Relaxed structures: GaSb/In0.3125Al0.6875As on In0.75Al0.25As(001)

Each layer is strained to the substrate's lattice, and an alloy is one quasirandom cell.

Bulk In0.3125Al0.6875As, strained in its (001) plane (11 Al, 16 As and 5 In atoms), relaxed in r2SCAN+rVV10:
32
Lattice="8.4584 0 0 0 8.4584 0 0 0 11.1827" pbc="T T T"
In 0.005 4.264 0.703
Al 4.229 4.263 0.698
In 0.007 8.421 0.698
In 4.224 8.425 0.694
As 6.245 4.343 2.124
As 2.215 4.23 2.186
As 6.344 8.353 2.212
As 2.117 0.002 2.273
Al 2.131 2.131 3.575
In 6.329 2.137 3.577
Al 2.132 6.329 3.567
Al 6.328 6.328 3.571
As 4.24 6.344 4.922
As 8.449 6.33 4.896
As 0.099 2.123 5.004
As 4.129 2.115 5.031
Al 4.229 4.259 6.29
Al 8.458 4.256 6.285
Al 4.228 8.428 6.294
Al 8.458 8.426 6.29
As 6.343 4.227 7.633
As 2.114 4.337 7.575
As 2.124 8.351 7.602
As 6.331 0.001 7.659
In 2.134 2.13 9.013
Al 6.326 2.131 9.014
Al 2.129 6.328 9.007
Al 6.327 6.327 9.001
As 0.008 6.341 10.281
As 8.358 2.114 10.396
As 4.218 6.244 10.368
As 4.33 2.213 10.483

A superlattice of the two layers (15 Al, 24 As, 24 Ga, 9 In and 24 Sb atoms), relaxed in r2SCAN:
96
Lattice="8.4584 0 0 0 8.4584 0 0 0 35.4684" pbc="T T T"
Ga 0.029 4.245 0.816
Ga 4.203 4.246 0.831
Ga 0.028 8.442 0.775
Ga 4.204 8.442 0.822
Sb 6.356 0.001 2.323
Sb 6.349 4.228 2.34
Sb 2.112 4.248 2.399
Sb 2.104 8.441 2.38
Ga 2.111 2.111 3.908
Ga 6.349 2.111 3.886
Ga 2.11 6.349 3.945
Ga 6.348 6.348 3.884
Sb 4.236 2.112 5.448
Sb 8.454 2.114 5.454
Sb 4.244 6.347 5.459
Sb 8.443 6.345 5.465
Ga 4.235 0.003 7.006
Ga 8.453 0.003 7.007
Ga 4.235 4.227 7.005
Ga 8.453 4.227 7.006
Sb 2.114 0 8.549
Sb 6.345 0.002 8.558
Sb 2.112 4.23 8.553
Sb 6.346 4.228 8.562
Ga 2.11 2.112 10.103
Ga 6.347 2.112 10.106
Ga 2.111 6.347 10.106
Ga 6.347 6.347 10.109
Sb 4.231 2.113 11.643
Sb 8.456 2.105 11.661
Sb 4.229 6.346 11.65
Sb 8.457 6.354 11.668
Ga 4.233 0.005 13.195
Ga 8.453 0.005 13.24
Ga 4.233 4.225 13.189
Ga 8.453 4.226 13.199
Sb 2.118 4.219 14.727
Sb 6.338 4.226 14.748
Sb 2.137 0.013 14.761
Sb 6.318 0.003 14.781
Ga 2.139 2.131 16.313
Ga 6.316 2.129 16.325
Ga 2.138 6.33 16.266
Ga 6.315 6.329 16.315
Sb 0.004 2.113 17.815
Sb 0.021 6.344 17.775
Sb 4.222 2.208 17.91
Sb 4.201 6.251 17.871
In 0.03 4.248 19.561
Al 4.199 4.249 19.591
In 0.035 8.439 19.565
In 4.197 8.441 19.553
As 6.253 4.327 20.964
As 6.343 8.363 21.044
As 2.204 4.228 21.084
As 2.119 0.002 21.166
In 6.33 2.131 22.434
Al 2.129 6.332 22.445
Al 6.329 6.33 22.401
Al 2.129 2.127 22.458
As 8.437 6.329 23.745
As 4.251 6.343 23.768
As 0.093 2.122 23.866
As 4.136 2.115 23.891
Al 4.234 4.261 25.136
Al 8.453 4.258 25.132
Al 4.233 8.425 25.14
Al 8.453 8.424 25.136
As 2.114 4.339 26.41
As 2.124 8.35 26.435
As 6.331 0.001 26.5
As 6.343 4.227 26.476
In 2.133 2.129 27.845
Al 6.327 2.13 27.847
Al 2.129 6.329 27.835
Al 6.328 6.328 27.831
As 0.008 6.342 29.101
As 8.357 2.113 29.227
As 4.219 6.245 29.186
As 4.333 2.211 29.308
In 0.003 4.269 30.705
Al 4.233 4.267 30.691
In 0.003 8.415 30.705
In 4.23 8.419 30.696
As 6.241 4.354 32.122
As 2.221 4.234 32.166
As 6.343 8.342 32.224
As 2.12 -0.001 32.264
Al 2.137 2.137 33.54
Al 2.136 6.325 33.543
In 6.326 2.143 33.554
Al 6.325 6.322 33.589
As 0.106 2.137 34.947
As 0.015 6.318 34.875
As 4.216 6.34 34.921
As 4.126 2.119 34.993
